Relaxed structures from a DFT study of SiBr3 adsorbed on Si-terminated tetragonal WSi2(112)

They can include metastable forms and reference structures, such as a clean host or a free molecule. Learned potentials proposed many of the starting structures, and made any amorphous part.

A slab (Br3Si61W24), relaxed in rev-vdW-DF2 with the first 48 atoms held:
88
Lattice="12.8777 0 0 -3.2607 9.6582 0 0 0 25" pbc="T T F"
Si 3.079 3.092 6
Si 9.518 3.092 6
Si -0.154 6.311 6
Si 6.285 6.311 6
Si 3.051 9.531 6
Si 9.49 9.531 6
Si 5.51 2.3 6.67
Si 11.949 2.3 6.67
Si 2.276 5.519 6.67
Si 8.715 5.519 6.67
Si -0.957 8.739 6.67
Si 5.482 8.739 6.67
W 1.479 1.485 7.322
W 7.918 1.485 7.322
W 4.685 4.705 7.322
W 11.124 4.705 7.322
W 1.451 7.924 7.322
W 7.89 7.924 7.322
Si 3.887 0.671 7.973
Si 10.326 0.671 7.973
Si 0.654 3.89 7.973
Si 7.093 3.89 7.973
Si 3.86 7.109 7.973
Si 10.299 7.109 7.973
Si 3.085 3.098 8.643
Si 9.524 3.098 8.643
Si -0.148 6.317 8.643
Si 6.29 6.317 8.643
Si 3.057 9.537 8.643
Si 9.496 9.537 8.643
W 5.493 2.283 9.294
W 11.932 2.283 9.294
W 2.26 5.503 9.294
W 8.699 5.503 9.294
W -0.973 8.722 9.294
W 5.465 8.722 9.294
Si 1.462 1.468 9.946
Si 7.901 1.468 9.946
Si 4.668 4.688 9.946
Si 11.107 4.688 9.946
Si 1.435 7.907 9.946
Si 7.874 7.907 9.946
Si 3.893 0.676 10.616
Si 10.332 0.676 10.616
Si 0.66 3.896 10.616
Si 7.099 3.896 10.616
Si 3.866 7.115 10.616
Si 10.304 7.115 10.616
W 3.06 3.092 11.31
W 9.512 3.086 11.278
W -0.146 6.287 11.286
W 6.279 6.301 11.272
W 3.047 9.526 11.278
W 9.488 9.536 11.273
Si 11.915 2.316 11.844
Si 5.504 2.285 11.892
Si 2.26 5.539 11.871
Si 8.71 5.511 11.877
Si -0.949 8.722 11.889
Si 5.477 8.742 11.873
Si 1.481 1.435 12.717
Si 7.907 1.446 12.749
Si 4.726 4.677 12.665
Si 7.862 7.869 12.737
Si 11.092 4.664 12.785
Si 1.46 7.896 12.767
W 3.918 0.694 13.19
W 10.349 0.694 13.179
W 7.122 3.922 13.184
W 3.917 7.149 13.173
W 10.329 7.132 13.162
W 0.67 3.938 13.309
Si 3.081 2.978 13.917
Si 9.521 3.034 13.91
Si -0.155 6.337 13.859
Si 6.302 6.255 13.9
Si 9.488 9.392 13.863
Si 3.062 9.459 13.904
Si -0.612 1.985 14.313
Si 5.814 2.143 14.4
Si 2.804 5.298 14.352
Si 8.939 5.418 14.389
Si 5.732 8.622 14.366
Si -0.759 8.661 14.432
Si 0.366 4.177 15.747
Br -0.047 1.981 16.811
Br -1.267 5.249 16.903
Br 2.237 4.952 16.998

A slab (Br3Si61W24), relaxed in rev-vdW-DF2 with the first 48 atoms held:
88
Lattice="12.8777 0 0 -3.2607 9.6582 0 0 0 25" pbc="T T F"
Si 3.079 3.092 6
Si 9.518 3.092 6
Si -0.154 6.311 6
Si 6.285 6.311 6
Si 3.051 9.531 6
Si 9.49 9.531 6
Si 5.51 2.3 6.67
Si 11.949 2.3 6.67
Si 2.276 5.519 6.67
Si 8.715 5.519 6.67
Si -0.957 8.739 6.67
Si 5.482 8.739 6.67
W 1.479 1.485 7.322
W 7.918 1.485 7.322
W 4.685 4.705 7.322
W 11.124 4.705 7.322
W 1.451 7.924 7.322
W 7.89 7.924 7.322
Si 3.887 0.671 7.973
Si 10.326 0.671 7.973
Si 0.654 3.89 7.973
Si 7.093 3.89 7.973
Si 3.86 7.109 7.973
Si 10.299 7.109 7.973
Si 3.085 3.098 8.643
Si 9.524 3.098 8.643
Si -0.148 6.317 8.643
Si 6.29 6.317 8.643
Si 3.057 9.537 8.643
Si 9.496 9.537 8.643
W 5.493 2.283 9.294
W 11.932 2.283 9.294
W 2.26 5.503 9.294
W 8.699 5.503 9.294
W -0.973 8.722 9.294
W 5.465 8.722 9.294
Si 1.462 1.468 9.946
Si 7.901 1.468 9.946
Si 4.668 4.688 9.946
Si 11.107 4.688 9.946
Si 1.435 7.907 9.946
Si 7.874 7.907 9.946
Si 3.893 0.676 10.616
Si 10.332 0.676 10.616
Si 0.66 3.896 10.616
Si 7.099 3.896 10.616
Si 3.866 7.115 10.616
Si 10.304 7.115 10.616
W 3.075 3.09 11.272
W 9.518 3.091 11.277
W -0.148 6.306 11.264
W 6.282 6.31 11.275
W 3.051 9.528 11.272
W 9.485 9.534 11.269
Si 5.499 2.298 11.876
Si 11.941 2.298 11.878
Si 2.267 5.519 11.879
Si 8.712 5.52 11.866
Si -0.955 8.739 11.874
Si 5.477 8.737 11.877
Si 1.462 1.451 12.755
Si 7.905 1.452 12.757
Si 4.668 4.673 12.763
Si 11.108 4.686 12.77
Si 1.436 7.891 12.765
Si 7.883 7.889 12.771
W 3.915 0.701 13.185
W 10.356 0.704 13.187
W 0.677 3.919 13.179
W 7.116 3.918 13.169
W 3.891 7.14 13.181
W 10.329 7.136 13.152
Si 3.083 3.046 13.89
Si 9.503 3.055 13.891
Si -0.157 6.266 13.889
Si 6.303 6.253 13.895
Si 3.057 9.482 13.89
Si 9.496 9.469 13.892
Si -0.729 2.206 14.376
Si 5.734 2.207 14.367
Si 2.476 5.428 14.38
Si 8.925 5.413 14.439
Si 5.697 8.637 14.373
Si -0.807 8.66 14.363
Si 8.986 5.5 16.779
Br -1.739 5.426 17.42
Br 8.111 7.45 17.472
Br 7.91 3.822 17.796

A slab (Br3Si61W24), relaxed in rev-vdW-DF2 with the first 48 atoms held:
88
Lattice="12.8777 0 0 -3.2607 9.6582 0 0 0 25" pbc="T T F"
Si 3.079 3.092 6
Si 9.518 3.092 6
Si -0.154 6.311 6
Si 6.285 6.311 6
Si 3.051 9.531 6
Si 9.49 9.531 6
Si 5.51 2.3 6.67
Si 11.949 2.3 6.67
Si 2.276 5.519 6.67
Si 8.715 5.519 6.67
Si -0.957 8.739 6.67
Si 5.482 8.739 6.67
W 1.479 1.485 7.322
W 7.918 1.485 7.322
W 4.685 4.705 7.322
W 11.124 4.705 7.322
W 1.451 7.924 7.322
W 7.89 7.924 7.322
Si 3.887 0.671 7.973
Si 10.326 0.671 7.973
Si 0.654 3.89 7.973
Si 7.093 3.89 7.973
Si 3.86 7.109 7.973
Si 10.299 7.109 7.973
Si 3.085 3.098 8.643
Si 9.524 3.098 8.643
Si -0.148 6.317 8.643
Si 6.29 6.317 8.643
Si 3.057 9.537 8.643
Si 9.496 9.537 8.643
W 5.493 2.283 9.294
W 11.932 2.283 9.294
W 2.26 5.503 9.294
W 8.699 5.503 9.294
W -0.973 8.722 9.294
W 5.465 8.722 9.294
Si 1.462 1.468 9.946
Si 7.901 1.468 9.946
Si 4.668 4.688 9.946
Si 11.107 4.688 9.946
Si 1.435 7.907 9.946
Si 7.874 7.907 9.946
Si 3.893 0.676 10.616
Si 10.332 0.676 10.616
Si 0.66 3.896 10.616
Si 7.099 3.896 10.616
Si 3.866 7.115 10.616
Si 10.304 7.115 10.616
W 3.075 3.089 11.272
W 9.518 3.091 11.277
W -0.148 6.305 11.264
W 6.282 6.31 11.275
W 3.051 9.528 11.272
W 9.485 9.534 11.269
Si 5.499 2.298 11.876
Si 11.941 2.298 11.878
Si 2.267 5.519 11.879
Si 8.712 5.519 11.866
Si -0.955 8.738 11.874
Si 5.477 8.736 11.877
Si 1.462 1.451 12.755
Si 7.905 1.452 12.757
Si 4.668 4.673 12.763
Si 11.108 4.686 12.77
Si 1.436 7.891 12.765
Si 7.882 7.889 12.771
W 3.915 0.701 13.185
W 10.356 0.704 13.187
W 0.677 3.919 13.179
W 7.116 3.918 13.169
W 3.891 7.14 13.181
W 10.329 7.136 13.151
Si 3.082 3.046 13.89
Si 9.504 3.055 13.891
Si -0.157 6.266 13.889
Si 6.303 6.253 13.895
Si 3.057 9.483 13.889
Si 9.496 9.469 13.893
Si -0.73 2.206 14.376
Si 5.732 2.208 14.367
Si 2.475 5.429 14.38
Si 8.922 5.415 14.438
Si 5.695 8.639 14.373
Si -0.809 8.661 14.363
Si 8.987 5.515 16.777
Br -1.739 5.395 17.415
Br 8.159 7.491 17.454
Br 7.872 3.874 17.813

A slab (Br3Si61W24), relaxed in rev-vdW-DF2 with the first 48 atoms held:
88
Lattice="12.8777 0 0 -3.2607 9.6582 0 0 0 25" pbc="T T F"
Si 3.079 3.092 6
Si 9.518 3.092 6
Si -0.154 6.311 6
Si 6.285 6.311 6
Si 3.051 9.531 6
Si 9.49 9.531 6
Si 5.51 2.3 6.67
Si 11.949 2.3 6.67
Si 2.276 5.519 6.67
Si 8.715 5.519 6.67
Si -0.957 8.739 6.67
Si 5.482 8.739 6.67
W 1.479 1.485 7.322
W 7.918 1.485 7.322
W 4.685 4.705 7.322
W 11.124 4.705 7.322
W 1.451 7.924 7.322
W 7.89 7.924 7.322
Si 3.887 0.671 7.973
Si 10.326 0.671 7.973
Si 0.654 3.89 7.973
Si 7.093 3.89 7.973
Si 3.86 7.109 7.973
Si 10.299 7.109 7.973
Si 3.085 3.098 8.643
Si 9.524 3.098 8.643
Si -0.148 6.317 8.643
Si 6.29 6.317 8.643
Si 3.057 9.537 8.643
Si 9.496 9.537 8.643
W 5.493 2.283 9.294
W 11.932 2.283 9.294
W 2.26 5.503 9.294
W 8.699 5.503 9.294
W -0.973 8.722 9.294
W 5.465 8.722 9.294
Si 1.462 1.468 9.946
Si 7.901 1.468 9.946
Si 4.668 4.688 9.946
Si 11.107 4.688 9.946
Si 1.435 7.907 9.946
Si 7.874 7.907 9.946
Si 3.893 0.676 10.616
Si 10.332 0.676 10.616
Si 0.66 3.896 10.616
Si 7.099 3.896 10.616
Si 3.866 7.115 10.616
Si 10.304 7.115 10.616
W 3.08 3.091 11.277
W 9.514 3.09 11.272
W -0.156 6.31 11.274
W 6.291 6.306 11.264
W 3.046 9.534 11.269
W 9.49 9.528 11.272
Si 5.502 2.298 11.878
Si 11.938 2.298 11.876
Si 2.273 5.519 11.867
Si 8.706 5.519 11.88
Si -0.962 8.736 11.877
Si 5.484 8.739 11.874
Si 1.467 1.452 12.756
Si 7.901 1.451 12.756
Si 4.669 4.686 12.769
Si 11.107 4.673 12.763
Si 1.444 7.889 12.771
Si 7.875 7.891 12.764
W 3.917 0.704 13.187
W 10.354 0.701 13.185
W 0.677 3.918 13.169
W 7.116 3.919 13.179
W 3.89 7.136 13.152
W 10.33 7.14 13.181
Si 9.522 3.045 13.889
Si 3.065 3.054 13.89
Si -0.136 6.252 13.895
Si 6.282 6.265 13.889
Si 3.057 9.469 13.893
Si 9.496 9.482 13.889
Si -0.702 2.205 14.366
Si 5.711 2.205 14.376
Si 2.49 5.41 14.44
Si 8.917 5.427 14.38
Si -0.738 8.635 14.373
Si 5.633 8.659 14.363
Si 2.552 5.489 16.779
Br 4.707 5.443 17.42
Br 1.646 7.419 17.486
Br 1.506 3.784 17.785

A slab (Br3Si61W24), relaxed in rev-vdW-DF2 with the first 48 atoms held:
88
Lattice="12.8777 0 0 -3.2607 9.6582 0 0 0 25" pbc="T T F"
Si 3.079 3.092 6
Si 9.518 3.092 6
Si -0.154 6.311 6
Si 6.285 6.311 6
Si 3.051 9.531 6
Si 9.49 9.531 6
Si 5.51 2.3 6.67
Si 11.949 2.3 6.67
Si 2.276 5.519 6.67
Si 8.715 5.519 6.67
Si -0.957 8.739 6.67
Si 5.482 8.739 6.67
W 1.479 1.485 7.322
W 7.918 1.485 7.322
W 4.685 4.705 7.322
W 11.124 4.705 7.322
W 1.451 7.924 7.322
W 7.89 7.924 7.322
Si 3.887 0.671 7.973
Si 10.326 0.671 7.973
Si 0.654 3.89 7.973
Si 7.093 3.89 7.973
Si 3.86 7.109 7.973
Si 10.299 7.109 7.973
Si 3.085 3.098 8.643
Si 9.524 3.098 8.643
Si -0.148 6.317 8.643
Si 6.29 6.317 8.643
Si 3.057 9.537 8.643
Si 9.496 9.537 8.643
W 5.493 2.283 9.294
W 11.932 2.283 9.294
W 2.26 5.503 9.294
W 8.699 5.503 9.294
W -0.973 8.722 9.294
W 5.465 8.722 9.294
Si 1.462 1.468 9.946
Si 7.901 1.468 9.946
Si 4.668 4.688 9.946
Si 11.107 4.688 9.946
Si 1.435 7.907 9.946
Si 7.874 7.907 9.946
Si 3.893 0.676 10.616
Si 10.332 0.676 10.616
Si 0.66 3.896 10.616
Si 7.099 3.896 10.616
Si 3.866 7.115 10.616
Si 10.304 7.115 10.616
W 3.079 3.089 11.272
W 9.512 3.095 11.269
W -0.158 6.309 11.272
W 6.285 6.31 11.277
W 3.049 9.529 11.275
W 9.497 9.525 11.264
Si 5.505 2.298 11.877
Si 11.95 2.3 11.874
Si 2.265 5.518 11.876
Si 8.708 5.518 11.878
Si -0.966 8.739 11.879
Si 5.479 8.739 11.867
Si 1.464 1.452 12.764
Si 7.91 1.45 12.77
Si 4.672 4.671 12.756
Si 11.107 4.671 12.755
Si 1.435 7.892 12.763
Si 7.874 7.905 12.771
W 3.919 0.702 13.181
W 10.357 0.697 13.151
W 0.682 3.92 13.185
W 7.123 3.923 13.187
W 3.883 7.138 13.169
W 10.322 7.138 13.179
Si 3.084 3.042 13.89
Si 9.523 3.03 13.893
Si -0.15 6.264 13.89
Si 6.27 6.273 13.891
Si 3.07 9.471 13.895
Si 9.487 9.484 13.889
Si 5.728 2.197 14.373
Si 12.1 2.22 14.362
Si 2.504 5.423 14.367
Si 8.918 5.424 14.375
Si -0.754 8.645 14.379
Si 5.694 8.631 14.439
Si 5.759 8.719 16.778
Br 7.913 8.634 17.416
Br 8.156 1.015 17.472
Br 4.678 7.046 17.798
